Relaxed surfaces of Ti2O3 (Immm)

Miller indices refer to the conventional cell with roughly a = 3.0 Å, b = 9.4 Å, c = 3.9 Å. A slab's termination, or an adsorbate's site, needn't be the most stable one. Unless it was free, the lattice is the bulk crystal's, which may come from another functional.

A (270) slab with NH3 added as an adsorbate (H3NO96Ti64, net moment 2 μB), relaxed in r2SCAN+U with the first 40 atoms held:
164
Lattice="7.6704 0 0 0 26.5742 0 0 0 21.7259" pbc="T T F"
O 1.916 4.188 6.017
O 5.748 4.349 5.99
O 3.846 10.964 6.015
O 7.65 10.97 6.009
O 5.753 17.464 6.043
O 1.915 17.629 6.015
O 0.006 24.239 5.999
O 3.812 24.248 5.996
O 3.854 1.78 6.345
O 7.646 1.79 6.35
Ti 1.924 6.487 6.293
Ti 5.752 6.484 6.306
O 5.748 8.413 6.343
Ti 7.669 13.127 6.341
Ti 1.917 19.76 6.313
Ti 5.761 19.771 6.301
O 1.911 21.692 6.339
Ti 3.831 26.421 6.324
Ti 7.666 26.438 6.348
Ti 0.012 3.874 6.398
Ti 3.816 3.86 6.395
O 3.781 6.031 6.44
O 1.864 8.502 6.371
Ti 1.955 10.531 6.413
Ti 5.779 10.531 6.417
Ti 3.831 13.149 6.364
O 0.018 15.065 6.364
O 3.814 15.079 6.368
Ti 7.65 17.134 6.419
Ti 3.85 17.152 6.422
O 5.702 21.781 6.364
Ti 1.935 23.81 6.403
Ti 5.779 23.819 6.397
O 0.047 6.032 6.455
O 1.921 12.65 6.525
O 5.744 12.647 6.537
O 3.882 19.314 6.471
O 7.616 19.311 6.453
O 1.908 25.93 6.512
O 5.755 25.939 6.504
O 1.916 6.331 8.343
O 5.753 6.345 8.326
O 1.916 19.632 8.335
Ti 3.828 1.89 8.379
Ti 7.663 1.887 8.377
O 3.825 3.947 8.443
O 7.657 3.94 8.447
Ti 1.928 8.521 8.368
Ti 5.759 8.519 8.379
O 3.833 13.015 8.405
O 7.664 13.007 8.381
Ti 0.001 15.167 8.399
Ti 3.831 15.168 8.397
O 5.751 19.616 8.353
Ti 1.921 21.808 8.372
Ti 5.761 21.809 8.358
O 3.827 26.291 8.364
O 7.665 26.296 8.389
O 1.895 10.596 8.484
O 5.756 10.585 8.483
O 3.822 17.233 8.481
O 7.662 17.238 8.476
O 1.922 23.87 8.471
O 5.739 23.879 8.468
Ti 0.01 6.007 8.631
Ti 3.835 6.005 8.634
Ti 1.916 12.652 8.635
Ti 5.752 12.652 8.639
Ti 3.844 19.301 8.638
Ti 7.669 19.298 8.641
Ti 1.912 25.942 8.616
Ti 5.745 25.943 8.609
O 1.909 1.51 8.694
O 5.748 1.515 8.686
O 3.842 8.15 8.694
O 7.668 8.143 8.708
O 1.917 14.808 8.705
O 5.748 14.805 8.711
O 0.004 21.438 8.69
O 3.831 21.432 8.704
O 3.827 1.845 10.51
O 7.665 1.846 10.513
O 1.917 8.498 10.521
O 5.758 8.502 10.515
O 3.834 15.151 10.528
O 7.66 15.152 10.525
O 1.92 21.792 10.512
O 5.749 21.789 10.513
Ti 3.85 3.992 10.599
Ti 7.647 3.997 10.596
Ti 1.928 10.637 10.587
Ti 5.751 10.64 10.592
Ti 0.005 17.278 10.593
Ti 3.825 17.285 10.592
Ti 1.913 23.934 10.576
Ti 5.762 23.928 10.565
O 3.833 6.054 10.731
O 7.669 6.068 10.739
O 7.66 19.34 10.741
Ti 1.913 1.492 10.834
Ti 5.747 1.475 10.822
O 1.911 3.646 10.821
O 5.75 3.635 10.84
Ti 0.012 8.131 10.843
O 1.893 12.695 10.768
O 5.759 12.709 10.779
O 3.841 19.352 10.751
Ti 0.002 21.415 10.848
Ti 3.844 21.421 10.835
O 1.919 25.997 10.763
O 5.724 25.982 10.753
Ti 3.841 8.126 10.855
O 3.836 10.313 10.875
O 7.667 10.305 10.89
Ti 1.918 14.759 10.863
Ti 5.754 14.769 10.852
O 1.916 16.955 10.869
O 5.747 16.955 10.893
O 3.83 23.596 10.884
O 7.669 23.602 10.863
O 3.852 4 12.698
O 7.662 4.011 12.696
O 5.709 1.538 12.846
Ti 1.925 3.55 12.85
Ti 0.02 6.134 12.801
Ti 3.893 6.125 12.799
O 3.78 8.147 12.849
O 1.965 10.602 12.763
O 5.698 10.612 12.772
Ti 1.948 12.769 12.823
Ti 5.747 12.787 12.829
O 0.052 17.259 12.759
O 3.78 17.261 12.765
Ti 0.049 19.426 12.807
Ti 3.845 19.439 12.812
O 7.598 21.446 12.842
O 1.859 23.908 12.763
O 5.797 23.904 12.751
Ti 1.896 26.083 12.808
Ti 5.764 26.06 12.795
O 1.931 1.595 12.863
O 0 8.24 12.879
Ti 0 10.176 12.911
Ti 3.84 10.164 12.929
O 1.842 14.797 12.853
O 5.765 14.888 12.887
Ti 1.924 16.808 12.927
Ti 5.756 16.823 12.917
O 3.844 21.533 12.874
Ti 0 23.459 12.916
Ti 3.833 23.467 12.903
Ti 5.763 3.474 12.965
O 1.905 5.674 13.219
O 5.772 5.74 13.223
O 7.652 12.284 13.238
O 3.845 12.446 13.213
O 5.732 18.939 13.219
O 1.931 19.101 13.195
O 3.826 25.584 13.231
O 7.667 25.753 13.205
N 5.797 3.262 15.208
H 6.605 2.731 15.513
H 4.974 2.771 15.54
H 5.823 4.175 15.645

A (270) slab with NH3 added as an adsorbate (H3NO96Ti64, net moment 2 μB), relaxed in r2SCAN+U with the first 40 atoms held:
164
Lattice="7.6704 0 0 0 26.5742 0 0 0 21.7259" pbc="T T F"
O 1.916 4.188 6.017
O 5.748 4.349 5.99
O 3.846 10.964 6.015
O 7.65 10.97 6.009
O 5.753 17.464 6.043
O 1.915 17.629 6.015
O 0.006 24.239 5.999
O 3.812 24.248 5.996
O 3.854 1.78 6.345
O 7.646 1.79 6.35
Ti 1.924 6.487 6.293
Ti 5.752 6.484 6.306
O 5.748 8.413 6.343
Ti 7.669 13.127 6.341
Ti 1.917 19.76 6.313
Ti 5.761 19.771 6.301
O 1.911 21.692 6.339
Ti 3.831 26.421 6.324
Ti 7.666 26.438 6.348
Ti 0.012 3.874 6.398
Ti 3.816 3.86 6.395
O 3.781 6.031 6.44
O 1.864 8.502 6.371
Ti 1.955 10.531 6.413
Ti 5.779 10.531 6.417
Ti 3.831 13.149 6.364
O 0.018 15.065 6.364
O 3.814 15.079 6.368
Ti 7.65 17.134 6.419
Ti 3.85 17.152 6.422
O 5.702 21.781 6.364
Ti 1.935 23.81 6.403
Ti 5.779 23.819 6.397
O 0.047 6.032 6.455
O 1.921 12.65 6.525
O 5.744 12.647 6.537
O 3.882 19.314 6.471
O 7.616 19.311 6.453
O 1.908 25.93 6.512
O 5.755 25.939 6.504
O 1.916 6.33 8.344
O 5.752 6.346 8.326
O 1.916 19.632 8.335
Ti 3.83 1.887 8.378
Ti 7.664 1.886 8.376
O 3.829 3.949 8.443
O 7.65 3.942 8.446
Ti 1.927 8.521 8.367
Ti 5.759 8.52 8.379
O 3.833 13.013 8.405
O 7.664 13.006 8.382
Ti 0.001 15.168 8.399
Ti 3.831 15.167 8.396
O 5.751 19.616 8.353
Ti 1.922 21.809 8.374
Ti 5.761 21.811 8.36
O 3.828 26.292 8.364
O 7.666 26.299 8.387
O 1.895 10.595 8.485
O 5.755 10.584 8.484
O 3.821 17.231 8.481
O 7.66 17.237 8.477
O 1.919 23.87 8.472
O 5.745 23.881 8.471
Ti 0.01 6.009 8.629
Ti 3.836 6.008 8.634
Ti 1.916 12.652 8.636
Ti 5.752 12.653 8.639
Ti -0.001 19.301 8.644
Ti 3.845 19.304 8.637
Ti 1.912 25.937 8.616
Ti 5.747 25.939 8.611
O 1.911 1.512 8.69
O 5.748 1.515 8.691
O 7.668 8.143 8.707
O 3.84 8.15 8.693
O 1.917 14.806 8.705
O 5.748 14.803 8.711
O 0.005 21.437 8.694
O 3.832 21.434 8.697
O 3.829 1.849 10.51
O 7.666 1.852 10.511
O 1.915 8.495 10.521
O 5.756 8.502 10.514
O 3.834 15.147 10.528
O 7.66 15.151 10.524
O 1.921 21.79 10.514
O 5.75 21.79 10.513
Ti 3.831 3.996 10.589
Ti 7.664 4.001 10.587
Ti 1.927 10.636 10.586
Ti 5.749 10.64 10.594
Ti 0.004 17.281 10.592
Ti 3.824 17.282 10.588
Ti 1.933 23.928 10.588
Ti 5.744 23.929 10.579
O 3.843 6.053 10.731
O 7.661 6.067 10.739
O 3.843 19.345 10.746
O 7.661 19.344 10.742
Ti 1.913 1.481 10.826
Ti 5.748 1.478 10.822
O 1.911 3.641 10.811
O 5.749 3.644 10.838
Ti 0.01 8.131 10.843
O 1.892 12.692 10.768
O 5.758 12.707 10.78
Ti 3.846 21.422 10.836
O 1.916 25.997 10.757
O 5.736 25.993 10.754
Ti 3.841 8.125 10.853
O 3.834 10.309 10.876
O 7.666 10.303 10.892
Ti 1.918 14.758 10.863
Ti 5.754 14.768 10.852
O 1.914 16.952 10.868
O 5.746 16.952 10.893
Ti 0.003 21.427 10.854
O 3.833 23.593 10.888
O 7.669 23.605 10.86
O 0 4.007 12.69
O 3.837 4.001 12.693
Ti 0.031 6.128 12.806
Ti 3.883 6.123 12.805
O 3.787 8.14 12.848
O 1.966 10.597 12.767
O 5.697 10.609 12.77
Ti 1.956 12.768 12.823
Ti 5.754 12.785 12.83
O 3.778 17.25 12.766
O 0.05 17.262 12.758
Ti 0.052 19.434 12.803
Ti 3.845 19.422 12.803
O 1.867 23.916 12.778
O 5.793 23.926 12.765
Ti 1.905 26.091 12.803
Ti 5.758 26.089 12.796
O 1.931 1.592 12.853
O 5.732 1.585 12.859
Ti 1.919 3.528 12.85
Ti 5.756 3.512 12.879
O 7.658 8.235 12.879
Ti 3.838 10.164 12.931
Ti 7.669 10.172 12.914
O 1.839 14.791 12.853
O 5.766 14.885 12.887
Ti 1.919 16.807 12.926
Ti 5.757 16.823 12.917
O 3.851 21.506 12.86
O 7.6 21.452 12.853
Ti 7.668 23.492 12.903
Ti 3.837 23.446 12.982
O 1.899 5.687 13.203
O 5.765 5.681 13.221
O 7.65 12.278 13.238
O 3.845 12.44 13.216
O 5.73 18.932 13.228
O 1.93 19.095 13.206
O 3.831 25.647 13.207
O 7.668 25.759 13.205
N 3.874 23.206 15.225
H 4.666 22.628 15.482
H 3.041 22.719 15.534
H 3.938 24.082 15.731

A (270) slab with NH3 added as an adsorbate (H3NO96Ti64, net moment 2 μB), relaxed in r2SCAN+U with the first 40 atoms held:
164
Lattice="7.6704 0 0 0 26.5742 0 0 0 21.7259" pbc="T T F"
O 1.916 4.188 6.017
O 5.748 4.349 5.99
O 3.846 10.964 6.015
O 7.65 10.97 6.009
O 5.753 17.464 6.043
O 1.915 17.629 6.015
O 0.006 24.239 5.999
O 3.812 24.248 5.996
O 3.854 1.78 6.345
O 7.646 1.79 6.35
Ti 1.924 6.487 6.293
Ti 5.752 6.484 6.306
O 5.748 8.413 6.343
Ti 7.669 13.127 6.341
Ti 1.917 19.76 6.313
Ti 5.761 19.771 6.301
O 1.911 21.692 6.339
Ti 3.831 26.421 6.324
Ti 7.666 26.438 6.348
Ti 0.012 3.874 6.398
Ti 3.816 3.86 6.395
O 3.781 6.031 6.44
O 1.864 8.502 6.371
Ti 1.955 10.531 6.413
Ti 5.779 10.531 6.417
Ti 3.831 13.149 6.364
O 0.018 15.065 6.364
O 3.814 15.079 6.368
Ti 7.65 17.134 6.419
Ti 3.85 17.152 6.422
O 5.702 21.781 6.364
Ti 1.935 23.81 6.403
Ti 5.779 23.819 6.397
O 0.047 6.032 6.455
O 1.921 12.65 6.525
O 5.744 12.647 6.537
O 3.882 19.314 6.471
O 7.616 19.311 6.453
O 1.908 25.93 6.512
O 5.755 25.939 6.504
O 1.916 6.329 8.345
O 5.751 6.345 8.326
O 1.914 19.628 8.334
Ti 3.828 1.885 8.377
Ti 7.663 1.884 8.376
O 3.834 3.949 8.443
O 7.65 3.943 8.447
Ti 1.925 8.52 8.364
Ti 5.757 8.52 8.377
O 3.833 13.009 8.407
O 7.666 13.001 8.384
Ti 3.838 15.177 8.397
Ti 7.663 15.176 8.4
O 5.751 19.622 8.351
Ti 1.916 21.802 8.374
Ti 5.758 21.807 8.359
O 3.827 26.296 8.363
O 7.665 26.301 8.388
O 1.911 10.59 8.482
O 5.758 10.582 8.486
O 3.84 17.225 8.465
O 7.662 17.228 8.464
O 1.921 23.872 8.469
O 5.737 23.885 8.468
Ti 0.007 6.005 8.627
Ti 3.833 6.005 8.63
Ti 1.911 12.654 8.635
Ti 5.748 12.657 8.642
Ti 3.841 19.292 8.641
Ti 7.662 19.288 8.648
Ti 1.912 25.935 8.615
Ti 5.745 25.939 8.61
O 1.909 1.514 8.691
O 5.747 1.518 8.692
O 3.84 8.148 8.697
O 7.667 8.142 8.708
O 1.915 14.805 8.715
O 5.753 14.799 8.719
O 0.001 21.439 8.691
O 3.828 21.432 8.706
O 3.825 1.852 10.51
O 7.664 1.852 10.512
O 1.917 8.487 10.521
O 5.755 8.496 10.517
O 3.837 15.137 10.53
O 1.919 21.802 10.513
O 5.748 21.804 10.514
Ti 3.828 3.991 10.586
Ti 7.66 3.993 10.586
Ti 1.931 10.629 10.581
Ti 5.759 10.645 10.588
O 0.006 15.125 10.564
Ti 0.039 17.285 10.631
Ti 3.791 17.292 10.623
Ti 1.912 23.934 10.577
Ti 5.761 23.935 10.568
O 3.841 6.054 10.733
O 7.656 6.06 10.74
O 3.85 19.37 10.746
O 7.648 19.354 10.739
Ti 1.911 1.478 10.826
Ti 5.745 1.475 10.821
O 1.907 3.642 10.812
O 5.744 3.646 10.839
Ti 0.009 8.12 10.836
Ti 3.84 8.119 10.845
O 1.893 12.693 10.775
O 5.759 12.7 10.79
Ti 1.917 14.786 10.821
O 1.916 16.928 10.824
Ti 3.84 21.431 10.836
Ti 7.667 21.423 10.849
O 1.922 26.002 10.756
O 5.725 25.999 10.754
O 3.838 10.306 10.876
O 7.667 10.29 10.902
Ti 5.747 14.787 10.864
O 5.75 16.939 10.902
O 3.831 23.61 10.879
O 7.669 23.622 10.863
O 3.825 3.989 12.691
O 7.663 3.996 12.692
O 1.948 10.549 12.731
O 0.037 17.29 12.712
O 3.782 17.317 12.698
O 5.799 23.93 12.747
Ti 0.003 6.103 12.805
Ti 3.842 6.093 12.803
O 5.708 10.612 12.781
Ti 1.881 12.61 12.817
Ti 5.704 12.777 12.837
Ti 3.827 19.47 12.81
Ti 7.653 19.451 12.811
O 7.619 21.476 12.842
O 1.863 23.921 12.761
Ti 1.898 26.079 12.807
Ti 5.764 26.081 12.801
O 1.933 1.579 12.853
O 5.719 1.579 12.859
Ti 1.91 3.502 12.853
Ti 5.745 3.499 12.881
O 3.777 8.14 12.86
O 7.645 8.199 12.88
Ti 3.88 10.096 12.924
Ti 7.66 10.111 12.925
O 2.177 14.768 12.925
O 5.696 14.881 12.894
Ti 5.747 16.855 12.934
O 3.858 21.559 12.874
Ti -0.001 23.478 12.92
Ti 3.838 23.482 12.902
O 1.897 5.681 13.204
O 5.748 5.68 13.214
O 3.837 12.408 13.216
H 3.103 14.749 13.212
O 5.738 18.972 13.217
O 1.924 19.175 13.187
O 3.831 25.608 13.216
O 7.667 25.772 13.185
O 0.003 12.277 13.259
Ti 1.916 17.044 13.253
N 1.933 16.868 15.202
H 1.87 15.996 15.714
H 1.935 17.624 15.876

A (270) slab with NH3 added as an adsorbate (H3NO96Ti64, net moment 2 μB), relaxed in r2SCAN+U with the first 40 atoms held:
164
Lattice="7.6704 0 0 0 26.5742 0 0 0 21.7259" pbc="T T F"
O 1.916 4.188 6.017
O 5.748 4.349 5.99
O 3.846 10.964 6.015
O 7.65 10.97 6.009
O 5.753 17.464 6.043
O 1.915 17.629 6.015
O 0.006 24.239 5.999
O 3.812 24.248 5.996
O 3.854 1.78 6.345
O 7.646 1.79 6.35
Ti 1.924 6.487 6.293
Ti 5.752 6.484 6.306
O 5.748 8.413 6.343
Ti 7.669 13.127 6.341
Ti 1.917 19.76 6.313
Ti 5.761 19.771 6.301
O 1.911 21.692 6.339
Ti 3.831 26.421 6.324
Ti 7.666 26.438 6.348
Ti 0.012 3.874 6.398
Ti 3.816 3.86 6.395
O 3.781 6.031 6.44
O 1.864 8.502 6.371
Ti 1.955 10.531 6.413
Ti 5.779 10.531 6.417
Ti 3.831 13.149 6.364
O 0.018 15.065 6.364
O 3.814 15.079 6.368
Ti 7.65 17.134 6.419
Ti 3.85 17.152 6.422
O 5.702 21.781 6.364
Ti 1.935 23.81 6.403
Ti 5.779 23.819 6.397
O 0.047 6.032 6.455
O 1.921 12.65 6.525
O 5.744 12.647 6.537
O 3.882 19.314 6.471
O 7.616 19.311 6.453
O 1.908 25.93 6.512
O 5.755 25.939 6.504
O 1.916 6.329 8.344
O 5.752 6.346 8.326
O 1.918 19.632 8.335
Ti 3.83 1.887 8.379
Ti 7.664 1.885 8.376
O 3.83 3.949 8.444
O 7.65 3.941 8.447
Ti 1.927 8.522 8.367
Ti 5.759 8.52 8.379
O 3.833 13.014 8.405
O 7.664 13.006 8.381
Ti 0.001 15.168 8.399
Ti 3.83 15.168 8.397
O 5.751 19.615 8.353
Ti 1.923 21.808 8.373
Ti 5.762 21.811 8.36
O 3.828 26.293 8.364
O 7.666 26.298 8.389
O 1.895 10.595 8.485
O 5.756 10.584 8.484
O 3.82 17.232 8.481
O 7.656 17.237 8.476
O 1.927 23.869 8.468
O 5.734 23.881 8.465
Ti 0.01 6.009 8.629
Ti 3.836 6.008 8.634
Ti 1.916 12.652 8.635
Ti 5.752 12.653 8.639
Ti 0.001 19.301 8.641
Ti 3.846 19.303 8.639
Ti 1.913 25.935 8.616
Ti 5.746 25.937 8.61
O 1.91 1.512 8.692
O 5.749 1.514 8.693
O 3.84 8.15 8.693
O 7.668 8.143 8.707
O 1.917 14.807 8.705
O 5.748 14.803 8.711
O 0.007 21.438 8.688
O 3.833 21.431 8.706
O 3.828 1.849 10.511
O 7.666 1.849 10.512
O 1.916 8.495 10.521
O 5.756 8.501 10.514
O 7.66 15.15 10.525
O 3.833 15.15 10.528
O 1.922 21.787 10.514
O 5.747 21.79 10.512
Ti 3.831 3.995 10.588
Ti 7.663 4 10.587
Ti 1.927 10.636 10.587
Ti 5.749 10.64 10.593
Ti 0.005 17.277 10.591
Ti 3.825 17.287 10.59
Ti 1.894 23.927 10.586
Ti 5.778 23.928 10.573
O 3.844 6.052 10.731
O 7.66 6.065 10.74
O 7.662 19.335 10.737
Ti 1.913 1.481 10.827
Ti 5.747 1.474 10.823
O 1.911 3.64 10.812
O 5.749 3.642 10.84
Ti 0.01 8.13 10.843
O 1.892 12.692 10.769
O 5.757 12.707 10.78
O 3.843 19.354 10.754
Ti 0.005 21.416 10.849
Ti 3.847 21.43 10.839
O 1.924 25.998 10.761
O 5.723 25.992 10.759
Ti 3.84 8.124 10.853
O 3.834 10.309 10.876
O 7.666 10.303 10.893
Ti 1.918 14.758 10.863
Ti 5.753 14.769 10.853
O 1.916 16.954 10.87
O 5.745 16.953 10.894
O 3.83 23.599 10.879
O 7.669 23.595 10.855
O 0 4.002 12.691
O 3.836 3.998 12.693
O 5.799 23.925 12.734
Ti 0.029 6.125 12.806
Ti 3.88 6.119 12.805
O 3.788 8.139 12.848
O 1.965 10.596 12.767
O 5.696 10.608 12.771
Ti 1.953 12.766 12.824
Ti 5.752 12.785 12.83
O 0.052 17.259 12.758
O 3.779 17.259 12.765
Ti 0.059 19.425 12.796
Ti 3.849 19.439 12.81
O 7.577 21.427 12.833
O 1.858 23.915 12.754
Ti 1.891 26.081 12.805
Ti 5.765 26.083 12.801
O 1.938 1.584 12.854
O 5.72 1.579 12.861
Ti 1.921 3.521 12.85
Ti 5.756 3.509 12.88
O 7.658 8.232 12.878
Ti 3.838 10.163 12.931
Ti 7.668 10.17 12.914
O 1.841 14.792 12.854
O 5.765 14.886 12.886
Ti 1.925 16.804 12.926
Ti 5.756 16.826 12.917
O 3.845 21.543 12.886
Ti 3.833 23.484 12.89
Ti 7.663 23.471 13.002
O 1.898 5.684 13.204
O 5.764 5.677 13.222
O 7.649 12.279 13.239
O 3.844 12.44 13.215
O 5.726 18.935 13.231
O 1.935 19.099 13.209
O 3.829 25.594 13.234
O 7.665 25.774 13.207
N 7.639 23.044 15.209
H 6.848 22.419 15.322
H 0.793 22.489 15.413
H 7.576 23.786 15.894

A (270) slab with NH3 added as an adsorbate (H3NO96Ti64, net moment 2 μB), relaxed in r2SCAN+U with the first 40 atoms held:
164
Lattice="7.6704 0 0 0 26.5742 0 0 0 21.7259" pbc="T T F"
O 1.916 4.188 6.017
O 5.748 4.349 5.99
O 3.846 10.964 6.015
O 7.65 10.97 6.009
O 5.753 17.464 6.043
O 1.915 17.629 6.015
O 0.006 24.239 5.999
O 3.812 24.248 5.996
O 3.854 1.78 6.345
O 7.646 1.79 6.35
Ti 1.924 6.487 6.293
Ti 5.752 6.484 6.306
O 5.748 8.413 6.343
Ti 7.669 13.127 6.341
Ti 1.917 19.76 6.313
Ti 5.761 19.771 6.301
O 1.911 21.692 6.339
Ti 3.831 26.421 6.324
Ti 7.666 26.438 6.348
Ti 0.012 3.874 6.398
Ti 3.816 3.86 6.395
O 3.781 6.031 6.44
O 1.864 8.502 6.371
Ti 1.955 10.531 6.413
Ti 5.779 10.531 6.417
Ti 3.831 13.149 6.364
O 0.018 15.065 6.364
O 3.814 15.079 6.368
Ti 7.65 17.134 6.419
Ti 3.85 17.152 6.422
O 5.702 21.781 6.364
Ti 1.935 23.81 6.403
Ti 5.779 23.819 6.397
O 0.047 6.032 6.455
O 1.921 12.65 6.525
O 5.744 12.647 6.537
O 3.882 19.314 6.471
O 7.616 19.311 6.453
O 1.908 25.93 6.512
O 5.755 25.939 6.504
O 1.916 6.329 8.344
O 5.753 6.346 8.326
O 1.918 19.632 8.335
Ti 3.83 1.887 8.379
Ti 7.664 1.885 8.376
O 3.83 3.949 8.444
O 7.65 3.941 8.447
Ti 1.928 8.522 8.367
Ti 5.759 8.52 8.379
O 3.833 13.014 8.405
O 7.664 13.006 8.382
Ti 0.001 15.168 8.399
Ti 3.83 15.168 8.397
O 5.751 19.615 8.353
Ti 1.923 21.808 8.373
Ti 5.762 21.811 8.36
O 3.828 26.294 8.364
O 7.666 26.297 8.389
O 1.896 10.595 8.485
O 5.756 10.585 8.484
O 3.821 17.232 8.481
O 7.656 17.237 8.476
O 1.927 23.869 8.467
O 5.734 23.88 8.466
Ti 0.01 6.009 8.629
Ti 3.836 6.008 8.634
Ti 1.915 12.652 8.635
Ti 5.751 12.653 8.639
Ti 0 19.301 8.642
Ti 3.846 19.304 8.639
Ti 1.913 25.935 8.616
Ti 5.746 25.938 8.61
O 1.91 1.512 8.692
O 5.749 1.514 8.692
O 3.841 8.15 8.693
O 7.668 8.143 8.707
O 1.916 14.807 8.705
O 5.748 14.803 8.712
O 0.006 21.439 8.688
O 3.833 21.431 8.706
O 3.828 1.849 10.511
O 7.666 1.849 10.513
O 1.916 8.495 10.521
O 5.757 8.502 10.514
O 7.66 15.15 10.526
O 3.833 15.15 10.528
O 1.922 21.787 10.513
O 5.746 21.79 10.513
Ti 3.831 3.995 10.588
Ti 7.663 4 10.587
Ti 1.928 10.636 10.587
Ti 5.75 10.64 10.593
Ti 0.005 17.278 10.592
Ti 3.825 17.287 10.59
Ti 1.896 23.928 10.585
Ti 5.777 23.929 10.573
O 3.844 6.052 10.731
O 7.661 6.065 10.74
O 7.663 19.335 10.737
Ti 1.913 1.481 10.828
Ti 5.748 1.476 10.822
O 1.911 3.641 10.812
O 5.749 3.643 10.839
Ti 0.011 8.13 10.843
O 1.892 12.693 10.769
O 5.758 12.707 10.78
O 3.844 19.354 10.753
Ti 0.005 21.417 10.85
Ti 3.847 21.43 10.839
O 1.923 25.997 10.761
O 5.724 25.992 10.757
Ti 3.841 8.124 10.853
O 3.835 10.31 10.876
O 7.667 10.303 10.893
Ti 1.918 14.758 10.863
Ti 5.753 14.769 10.853
O 1.916 16.955 10.869
O 5.746 16.953 10.894
O 3.831 23.6 10.879
O 7.669 23.594 10.856
O 0 4.002 12.69
O 3.837 3.999 12.692
O 5.797 23.927 12.738
Ti 0.031 6.125 12.806
Ti 3.883 6.12 12.805
O 3.789 8.139 12.848
O 1.965 10.594 12.767
O 5.697 10.609 12.77
Ti 1.949 12.765 12.824
Ti 5.749 12.785 12.83
O 0.053 17.258 12.757
O 3.78 17.26 12.765
Ti 0.06 19.426 12.797
Ti 3.85 19.44 12.81
O 7.576 21.427 12.831
O 1.859 23.913 12.751
Ti 1.893 26.083 12.806
Ti 5.767 26.083 12.799
O 1.939 1.585 12.855
O 5.719 1.579 12.86
Ti 1.921 3.522 12.851
Ti 5.756 3.508 12.88
O 7.658 8.232 12.879
Ti 3.838 10.162 12.93
Ti 7.668 10.169 12.914
O 1.844 14.793 12.854
O 5.765 14.886 12.887
Ti 1.927 16.803 12.926
Ti 5.757 16.825 12.917
O 3.848 21.543 12.885
Ti 3.837 23.484 12.89
Ti 7.667 23.474 12.999
O 1.898 5.684 13.204
O 5.765 5.678 13.222
O 7.651 12.28 13.239
O 3.844 12.441 13.214
O 5.728 18.936 13.231
O 1.936 19.099 13.207
O 3.829 25.595 13.234
O 7.666 25.775 13.209
N 7.632 23.099 15.216
H 6.847 22.473 15.362
H 0.793 22.57 15.456
H 7.551 23.878 15.858
